Relaxed surfaces of ZrTaN (P4/nmm)

Miller indices refer to the conventional cell with roughly a = 3.3 Å, c = 15.8 Å. A slab's termination, or an adsorbate's site, needn't be the most stable one. Unless it was free, the lattice is the bulk crystal's, which may come from another functional.

A (001) slab (4 N, 4 Ta and 4 Zr atoms), relaxed in RPBE:
12
Lattice="3.3038 0 0 0 3.3038 0 0 0 28.7658" pbc="T T F"
N 2.478 2.478 7.478
Zr 0.826 0.826 7.643
N 0.826 0.826 9.737
Zr 2.478 2.478 9.867
Ta 0.826 0.826 11.919
Ta 2.478 2.478 13.553
Ta 0.826 0.826 15.213
Ta 2.478 2.478 16.846
Zr 0.826 0.826 18.899
N 2.478 2.478 19.029
Zr 2.478 2.478 21.123
N 0.826 0.826 21.288

A (001) slab with H added as an adsorbate (1 H, 16 N, 16 Ta and 16 Zr atoms), relaxed in RPBE with the first 24 atoms held:
49
Lattice="6.6076 0 0 0 6.6076 0 0 0 28.7658" pbc="T T F"
N 2.478 2.478 6.228
N 5.782 2.478 6.228
N 2.478 5.782 6.228
N 5.782 5.782 6.228
Zr 0.826 0.826 6.393
Zr 4.13 0.826 6.393
Zr 0.826 4.13 6.393
Zr 4.13 4.13 6.393
N 0.826 0.826 8.487
N 4.13 0.826 8.487
N 0.826 4.13 8.487
N 4.13 4.13 8.487
Zr 2.478 2.478 8.617
Zr 5.782 2.478 8.617
Zr 2.478 5.782 8.617
Zr 5.782 5.782 8.617
Ta 0.826 0.826 10.669
Ta 4.13 0.826 10.669
Ta 0.826 4.13 10.669
Ta 4.13 4.13 10.669
Ta 2.478 2.478 12.303
Ta 5.782 2.478 12.303
Ta 2.478 5.782 12.303
Ta 5.782 5.782 12.303
Ta 0.823 0.823 13.976
Ta 4.133 0.823 13.976
Ta 0.823 4.133 13.976
Ta 4.133 4.133 13.976
Ta 2.478 2.478 15.588
Ta 5.782 2.478 15.618
Ta 2.478 5.782 15.618
Ta 5.782 5.782 15.618
Zr 0.842 0.842 17.671
Zr 4.113 0.842 17.671
Zr 0.842 4.113 17.671
Zr 4.113 4.113 17.671
N 2.478 2.478 17.792
N 5.782 2.478 17.82
N 2.478 5.782 17.82
N 5.782 5.782 17.811
Zr 5.782 2.478 19.918
Zr 2.478 5.782 19.918
Zr 5.782 5.782 19.893
N 0.814 0.814 20.008
N 4.141 0.814 20.008
N 0.814 4.141 20.008
N 4.141 4.141 20.008
Zr 2.478 2.478 20.097
H 2.478 2.478 22.047

A (001) slab with H added as an adsorbate (1 H, 16 N, 16 Ta and 16 Zr atoms), relaxed in RPBE with the first 24 atoms held:
49
Lattice="6.6076 0 0 0 6.6076 0 0 0 28.7658" pbc="T T F"
N 2.478 2.478 6.228
N 5.782 2.478 6.228
N 2.478 5.782 6.228
N 5.782 5.782 6.228
Zr 0.826 0.826 6.393
Zr 4.13 0.826 6.393
Zr 0.826 4.13 6.393
Zr 4.13 4.13 6.393
N 0.826 0.826 8.487
N 4.13 0.826 8.487
N 0.826 4.13 8.487
N 4.13 4.13 8.487
Zr 2.478 2.478 8.617
Zr 5.782 2.478 8.617
Zr 2.478 5.782 8.617
Zr 5.782 5.782 8.617
Ta 0.826 0.826 10.669
Ta 4.13 0.826 10.669
Ta 0.826 4.13 10.669
Ta 4.13 4.13 10.669
Ta 2.478 2.478 12.303
Ta 5.782 2.478 12.303
Ta 2.478 5.782 12.303
Ta 5.782 5.782 12.303
Ta 0.826 0.826 13.979
Ta 4.13 0.826 13.979
Ta 0.829 4.13 13.976
Ta 4.127 4.13 13.976
Ta 2.478 2.479 15.613
Ta 5.782 2.488 15.605
Ta 2.478 5.78 15.613
Ta 5.782 5.771 15.605
Zr 0.83 0.826 17.64
Zr 4.126 0.826 17.64
Zr 0.856 4.13 17.677
Zr 4.1 4.13 17.677
N 5.782 2.487 17.792
N 5.782 5.772 17.792
N 2.478 2.483 17.86
N 2.478 5.777 17.86
N 0.73 0.826 19.887
N 4.225 0.826 19.887
Zr 5.782 2.472 19.874
Zr 5.782 5.787 19.874
Zr 2.478 2.409 20.02
Zr 2.478 5.851 20.02
N 0.831 4.13 20.057
N 4.125 4.13 20.057
H 2.478 0.826 21.607

A (001) slab with N added as an adsorbate (17 N, 16 Ta and 16 Zr atoms), relaxed in RPBE with the first 24 atoms held:
49
Lattice="6.6076 0 0 0 6.6076 0 0 0 28.7658" pbc="T T F"
N 2.478 2.478 6.228
N 5.782 2.478 6.228
N 2.478 5.782 6.228
N 5.782 5.782 6.228
Zr 0.826 0.826 6.393
Zr 4.13 0.826 6.393
Zr 0.826 4.13 6.393
Zr 4.13 4.13 6.393
N 0.826 0.826 8.487
N 4.13 0.826 8.487
N 0.826 4.13 8.487
N 4.13 4.13 8.487
Zr 2.478 2.478 8.617
Zr 5.782 2.478 8.617
Zr 2.478 5.782 8.617
Zr 5.782 5.782 8.617
Ta 0.826 0.826 10.669
Ta 4.13 0.826 10.669
Ta 0.826 4.13 10.669
Ta 4.13 4.13 10.669
Ta 2.478 2.478 12.303
Ta 5.782 2.478 12.303
Ta 2.478 5.782 12.303
Ta 5.782 5.782 12.303
Ta 0.826 0.828 13.973
Ta 4.13 0.826 13.97
Ta 0.826 4.128 13.984
Ta 4.13 4.126 13.979
Ta 2.474 2.471 15.611
Ta 5.786 2.471 15.611
Ta 2.477 5.789 15.609
Ta 5.783 5.789 15.609
Zr 0.826 0.8 17.652
Zr 4.13 0.814 17.67
Zr 0.826 4.139 17.662
Zr 4.13 4.142 17.662
N 2.476 2.48 17.787
N 5.784 2.48 17.787
N 2.483 5.778 17.812
N 5.776 5.778 17.812
Zr 2.488 2.526 19.874
Zr 5.771 2.526 19.874
N 4.13 0.824 20.039
N 0.826 4.016 19.962
Zr 2.464 5.783 19.989
Zr 5.795 5.783 19.989
N 0.826 0.963 20.097
N 4.13 4.158 20.056
N 0.826 6.554 21.149

A (001) slab with N added as an adsorbate (17 N, 16 Ta and 16 Zr atoms), relaxed in RPBE with the first 24 atoms held:
49
Lattice="6.6076 0 0 0 6.6076 0 0 0 28.7658" pbc="T T F"
N 2.478 2.478 6.228
N 5.782 2.478 6.228
N 2.478 5.782 6.228
N 5.782 5.782 6.228
Zr 0.826 0.826 6.393
Zr 4.13 0.826 6.393
Zr 0.826 4.13 6.393
Zr 4.13 4.13 6.393
N 0.826 0.826 8.487
N 4.13 0.826 8.487
N 0.826 4.13 8.487
N 4.13 4.13 8.487
Zr 2.478 2.478 8.617
Zr 5.782 2.478 8.617
Zr 2.478 5.782 8.617
Zr 5.782 5.782 8.617
Ta 0.826 0.826 10.669
Ta 4.13 0.826 10.669
Ta 0.826 4.13 10.669
Ta 4.13 4.13 10.669
Ta 2.478 2.478 12.303
Ta 5.782 2.478 12.303
Ta 2.478 5.782 12.303
Ta 5.782 5.782 12.303
Ta 0.824 0.824 13.977
Ta 4.132 0.824 13.98
Ta 0.824 4.132 13.98
Ta 4.131 4.131 13.975
Ta 2.478 2.478 15.598
Ta 5.791 2.476 15.609
Ta 2.476 5.791 15.609
Ta 5.786 5.786 15.614
Zr 0.865 0.865 17.624
Zr 4.138 0.839 17.653
Zr 0.839 4.138 17.653
Zr 4.12 4.12 17.651
N 2.493 2.493 17.826
N 5.783 2.488 17.83
N 2.488 5.783 17.83
N 5.772 5.772 17.802
N 0.747 0.747 19.817
Zr 5.726 5.726 19.877
N 4.162 0.816 20.015
Zr 2.479 2.479 19.996
Zr 5.815 2.461 19.957
N 0.816 4.162 20.015
Zr 2.461 5.815 19.957
N 4.113 4.113 20.07
N 1.158 1.158 21.148
